Relaxed point defects in BaGaSbO (P63mc)

Each is one defect in a periodic cell, named by the atoms that it adds and removes. Nearby atoms may have rearranged, and its site needn't be the most stable one. Unless it was free, the lattice is the bulk crystal's, which may come from another functional.

Ga in place of one O atom (Ba14Ga15O13Sb14, charge +2, atomic moments summing to 0.6 μB), loosely relaxed in r2SCAN+rVV10:
56
Lattice="2.1601 11.2242 0 -8.6404 7.4828 0 -2.1601 3.7414 12.7073" pbc="T T T"
O -2.165 3.744 0.733
O -4.305 7.489 0.723
O -0.004 7.485 0.724
O -6.478 11.25 0.734
O -2.166 11.203 0.727
O -4.299 14.97 0.735
Ga -6.461 18.711 1.964
Ga -2.2 3.763 2.59
Ga 0.019 7.449 2.583
Ga -4.262 7.526 2.582
Ga -6.41 11.235 2.59
Ga -2.169 11.278 2.585
Ga -4.339 14.933 2.591
Sb -6.505 6.261 3.497
Sb -8.644 9.941 3.496
Sb 0.022 9.99 3.497
Sb -2.157 6.23 3.598
Sb -4.293 9.978 3.604
Sb -6.5 13.696 3.599
Sb -2.189 13.735 3.599
Ga -6.47 18.711 4.718
Ba -4.355 5.037 6.329
Ba -2.104 8.726 6.336
Ba -8.689 12.424 6.331
Ba -4.344 12.468 6.345
Ba -6.284 8.84 6.406
Ba -0.209 12.575 6.395
Ba -6.479 15.989 6.41
O -6.486 18.711 6.867
O -2.23 3.792 7.118
O -4.233 7.494 7.139
O -2.229 11.201 7.136
O -6.504 11.276 7.141
O -8.662 14.885 7.141
O -4.27 14.926 7.142
Ga -6.498 18.693 8.807
Ga -2.204 3.756 8.982
Ga -4.277 7.47 9
Ga -6.526 11.223 9.004
Ga -2.204 11.222 8.999
Ga -8.659 14.926 9.005
Ga -4.31 14.954 9.006
Sb -6.484 8.688 9.89
Sb 0.03 12.469 9.901
Sb -6.48 16.246 9.908
Sb -2.135 8.757 9.967
Sb -8.67 12.455 9.991
Sb -4.353 12.464 9.969
Sb -2.152 16.22 9.994
Ba -2.154 6.396 12.575
Ba -8.489 9.901 12.562
Ba -4.313 9.974 12.647
Ba -2.284 13.649 12.556
Ba -6.502 13.724 12.639
Ba -4.31 17.438 12.654
Ba -8.62 17.489 12.65

Ga in place of one O atom (Ba14Ga15O13Sb14, charge -2, atomic moments summing to 0.4 μB), loosely relaxed in r2SCAN+rVV10:
56
Lattice="2.1601 11.2242 0 -8.6404 7.4828 0 -2.1601 3.7414 12.7073" pbc="T T T"
Ba -6.157 6.047 0.013
Ba -2.183 6.235 0.033
Ba -0.005 3.072 0.103
Ba -0.385 9.717 0.052
Ba -4.476 9.954 0.064
Ba -2.068 13.59 0.063
Ba -6.394 13.877 0.06
O -2.316 3.85 0.917
O -0.024 7.313 0.875
O -4.202 7.531 0.865
O -2.346 11.191 0.878
O -6.393 11.429 0.896
O -4.172 14.855 0.863
Ga -6.394 18.698 2.197
Ga -4.303 7.491 2.731
Ga 0.006 7.48 2.74
Ga -2.191 11.18 2.738
Ga -4.228 14.972 2.727
Ga -2.18 3.766 2.782
Ga -6.494 11.292 2.759
Sb -6.481 6.24 3.629
Sb -8.659 9.946 3.632
Sb 0.025 10.005 3.6
Sb -2.165 6.255 3.733
Sb -4.376 9.973 3.703
Sb -2.155 13.67 3.732
Sb -6.452 13.772 3.705
Ba -4.339 4.98 6.344
Ba -6.486 8.681 6.288
Ba -2.144 8.751 6.321
Ba -8.654 12.451 6.314
Ba -4.345 12.469 6.339
Ba 0.025 12.459 6.318
Ba -6.495 16.219 6.307
O -6.494 11.17 7.03
O -2.168 3.727 7.102
O -4.292 7.476 7.082
O -2.168 11.251 7.064
O -8.641 14.959 7.082
O -4.349 14.969 7.091
O -6.463 18.681 7.079
Ga -4.294 7.448 8.947
Ga -6.536 11.184 8.899
Ga -2.151 11.255 8.932
Ga -6.512 18.673 8.949
Ga -2.161 3.715 8.971
Ga -8.629 14.933 8.951
Ga -4.332 14.975 8.961
Sb -6.449 8.691 9.923
Sb -2.128 8.779 9.922
Sb -4.368 12.445 9.913
Sb -8.626 12.457 9.985
Sb 0.021 12.462 9.985
Sb -6.477 16.207 9.995
Sb -2.136 16.194 10
Ga -2.208 3.835 12.436

Ga in place of one Sb atom (Ba14Ga15O14Sb13, charge -2), relaxed in r2SCAN+rVV10:
56
Lattice="2.1601 11.2242 0 -8.6404 7.4828 0 -2.1601 3.7414 12.7073" pbc="T T T"
Ba 0.001 2.494 0.056
Ba -6.479 6.241 0.078
Ba -2.166 6.235 0.083
Ba -4.322 9.998 0.084
Ba 0.025 9.975 0.084
Ba -6.479 13.707 0.083
Ba -2.141 13.725 0.078
O -2.164 3.754 0.763
O -4.323 7.501 0.829
O -0.001 7.473 0.83
O -6.484 11.227 0.771
O -2.142 11.224 0.828
O -4.317 14.961 0.807
O -6.466 18.698 0.763
Ga -1.926 3.622 2.662
Ga -4.305 7.509 2.715
Ga 0 7.49 2.718
Ga -6.707 11.108 2.671
Ga -2.141 11.221 2.714
Ga -4.308 14.966 2.69
Ga -6.444 18.978 2.663
Sb -6.508 6.239 3.625
Sb -2.178 6.189 3.632
Sb -4.368 10.021 3.625
Sb 0.052 9.99 3.625
Sb -6.481 13.684 3.629
Sb -2.134 13.734 3.625
Ga -8.653 9.971 3.75
Ba -4.34 4.994 6.328
Ba -2.172 8.729 6.286
Ba -6.537 8.752 6.285
Ba -8.655 12.417 6.288
Ba -4.322 12.472 6.325
Ba 0.034 12.494 6.292
Ba -6.499 16.2 6.327
O -2.188 3.749 7.146
O -4.336 7.494 7.102
O -6.471 11.231 7.135
O -2.157 11.226 7.098
O -8.657 14.952 7.104
O -4.335 14.964 7.13
O -6.488 18.683 7.143
Ga -2.182 3.736 9.004
Ga -4.34 7.488 8.962
Ga -6.489 11.22 8.993
Ga -2.165 11.215 8.958
Ga -8.665 14.951 8.964
Ga -4.341 14.956 8.993
Ga -6.495 18.691 9.001
Sb -6.476 8.734 9.993
Sb -2.161 8.738 9.975
Sb -8.633 12.477 9.993
Sb -4.305 12.47 9.997
Sb -0.002 12.468 9.998
Sb -6.488 16.205 9.999
Sb -2.171 16.227 9.991

Ga in place of one Sb atom (Ba14Ga15O14Sb13, charge -1, atomic moments summing to 0.6 μB), relaxed in r2SCAN+rVV10:
56
Lattice="2.1601 11.2242 0 -8.6404 7.4828 0 -2.1601 3.7414 12.7073" pbc="T T T"
Ba -6.485 6.254 0.046
Ba 0.005 9.977 0.049
Ba -2.164 13.725 0.049
Ba -2.155 6.217 0.05
Ba -4.314 9.981 0.057
Ba -6.475 13.699 0.053
O -2.159 3.72 0.747
O -6.489 18.725 0.75
O -4.308 7.476 0.807
O 0.003 7.477 0.804
O -6.478 11.209 0.752
O -2.153 11.231 0.816
O -4.331 14.983 0.798
Ga -1.981 3.559 2.622
Ga -6.694 11.066 2.632
Ga -6.513 18.946 2.623
Ga -4.295 7.475 2.68
Ga 0.013 7.473 2.676
Ga -2.17 11.227 2.69
Ga -4.345 14.984 2.666
Sb -2.135 6.157 3.635
Sb -6.525 6.297 3.633
Sb -4.352 9.992 3.635
Sb 0.034 10.007 3.635
Sb -6.479 13.669 3.635
Sb -2.151 13.757 3.635
Ga -8.629 10.002 3.798
Ba -2.165 8.734 6.321
Ba -6.516 8.756 6.346
Ba -4.314 12.473 6.343
Ba 0.031 12.501 6.332
Ba -6.494 16.207 6.349
Ba -4.334 5.003 6.352
Ba -8.643 12.44 6.355
O -4.323 7.496 7.127
O -2.151 11.228 7.112
O -8.651 14.966 7.13
O -4.33 14.967 7.133
O -2.184 3.757 7.155
O -6.46 11.238 7.152
O -6.485 18.691 7.151
Ga -2.18 3.739 9.015
Ga -4.331 7.486 8.989
Ga -6.478 11.223 9.011
Ga -2.162 11.221 8.973
Ga -8.659 14.961 8.993
Ga -4.34 14.957 8.997
Ga -6.494 18.696 9.011
Sb -6.475 8.736 10.005
Sb -2.157 8.749 9.984
Sb -8.627 12.477 10
Sb -4.3 12.475 10.002
Sb 0 12.472 10.003
Sb -6.48 16.209 10.005
Sb -2.173 16.223 9.997
Ba -2.154 6.243 12.683

Ga in place of one Ba atom (Ba13Ga15O14Sb14, charge +1), loosely relaxed in r2SCAN+rVV10:
56
Lattice="2.1601 11.2242 0 -8.6404 7.4828 0 -2.1601 3.7414 12.7073" pbc="T T T"
O -4.285 7.429 0.724
O 0.033 7.551 0.721
O -2.237 11.229 0.723
O -4.324 14.972 0.675
Ga -0.007 2.503 0.942
O -1.621 3.437 0.874
O -8.654 8.121 0.867
O -7.03 10.911 0.878
Ga -4.312 14.981 2.531
Ga -4.303 7.455 2.587
Ga 0.035 7.53 2.584
Ga -2.203 11.247 2.585
Ga -6.483 18.813 2.742
Ga -2.075 3.712 2.751
Ga -6.562 11.185 2.752
Sb -6.51 6.23 3.567
Sb -2.136 6.236 3.585
Sb -4.351 9.947 3.593
Sb -0.03 10.009 3.593
Sb -6.48 13.72 3.58
Sb -2.172 13.739 3.572
Sb -8.66 9.977 3.9
Ba -4.333 4.983 6.409
Ba -2.181 8.731 6.411
Ba -4.35 12.472 6.414
Ba -6.486 16.229 6.416
Ba -6.489 8.723 6.469
Ba -0.045 12.45 6.468
Ba -8.66 12.494 6.453
O -4.332 14.962 7.149
O -2.181 3.729 7.16
O -4.325 7.473 7.155
O -6.491 11.23 7.17
O -2.212 11.212 7.164
O -8.643 15 7.156
O -6.501 18.707 7.204
Ga -2.185 3.733 9.03
Ga -4.331 7.467 9.027
Ga -2.218 11.172 9.038
Ga -6.531 11.256 9.043
Ga -8.655 14.973 9.027
Ga -4.295 14.968 9.022
Ga -6.506 18.704 9.075
Sb -2.161 8.695 10.039
Sb -6.47 8.756 10.037
Sb -8.685 12.502 10.04
Sb -4.33 12.483 10.039
Sb -0.04 12.464 10.038
Sb -6.461 16.199 10.039
Sb -2.136 16.236 10.026
Ba -4.22 9.918 12.693
Ba -8.683 10.064 12.674
Ba -6.594 13.677 12.698
Ba -2.154 13.849 12.697
Ba -8.683 17.387 12.677
Ba -4.231 17.467 12.683

Ga in place of one Ba atom (Ba13Ga15O14Sb14, charge -1), loosely relaxed in r2SCAN+rVV10:
56
Lattice="2.1601 11.2242 0 -8.6404 7.4828 0 -2.1601 3.7414 12.7073" pbc="T T T"
Ba -2.126 6.228 0.049
Ba -6.522 6.293 0.047
Ba -0.016 10.035 0.045
Ba -2.102 13.73 0.049
Ga -0.173 2.7 0.067
Ba -4.424 9.984 0.053
Ba -6.492 13.719 0.051
O -1.991 3.689 0.797
O -4.303 7.471 0.815
O -0.006 7.515 0.813
O -2.225 11.24 0.808
O -6.522 11.275 0.826
O -4.295 14.976 0.796
O -6.517 18.611 0.841
Ga -2.07 3.717 2.667
Ga -4.305 7.485 2.677
Ga 0.013 7.519 2.677
Ga -6.532 11.23 2.663
Ga -2.19 11.239 2.672
Ga -4.3 14.986 2.658
Ga -6.485 18.728 2.663
Sb -6.49 6.237 3.683
Sb -2.154 6.214 3.659
Sb -8.632 9.947 3.71
Sb -4.358 9.975 3.673
Sb -0.035 9.991 3.686
Sb -6.485 13.731 3.674
Sb -2.143 13.736 3.652
Ba -4.338 4.988 6.405
Ba -6.496 8.722 6.414
Ba -2.177 8.722 6.404
Ba -8.654 12.469 6.406
Ba -4.331 12.469 6.384
Ba -0.017 12.472 6.406
Ba -6.504 16.212 6.404
O -6.48 11.221 7.14
O -4.338 14.961 7.146
O -2.177 3.743 7.169
O -4.332 7.478 7.173
O -2.173 11.215 7.155
O -8.657 14.965 7.179
O -6.498 18.703 7.177
Ga -2.18 3.74 9.04
Ga -4.342 7.468 9.043
Ga -6.521 11.243 9.011
Ga -2.193 11.178 9.026
Ga -4.31 14.964 9.018
Ga -6.507 18.699 9.047
Ga -8.664 14.946 9.051
Sb -6.483 8.75 10.024
Sb -8.653 12.469 10.042
Sb -4.329 12.468 10.02
Sb -0.021 12.47 10.026
Sb -6.468 16.209 10.033
Sb -2.151 16.224 10.049
Sb -2.168 8.704 10.06
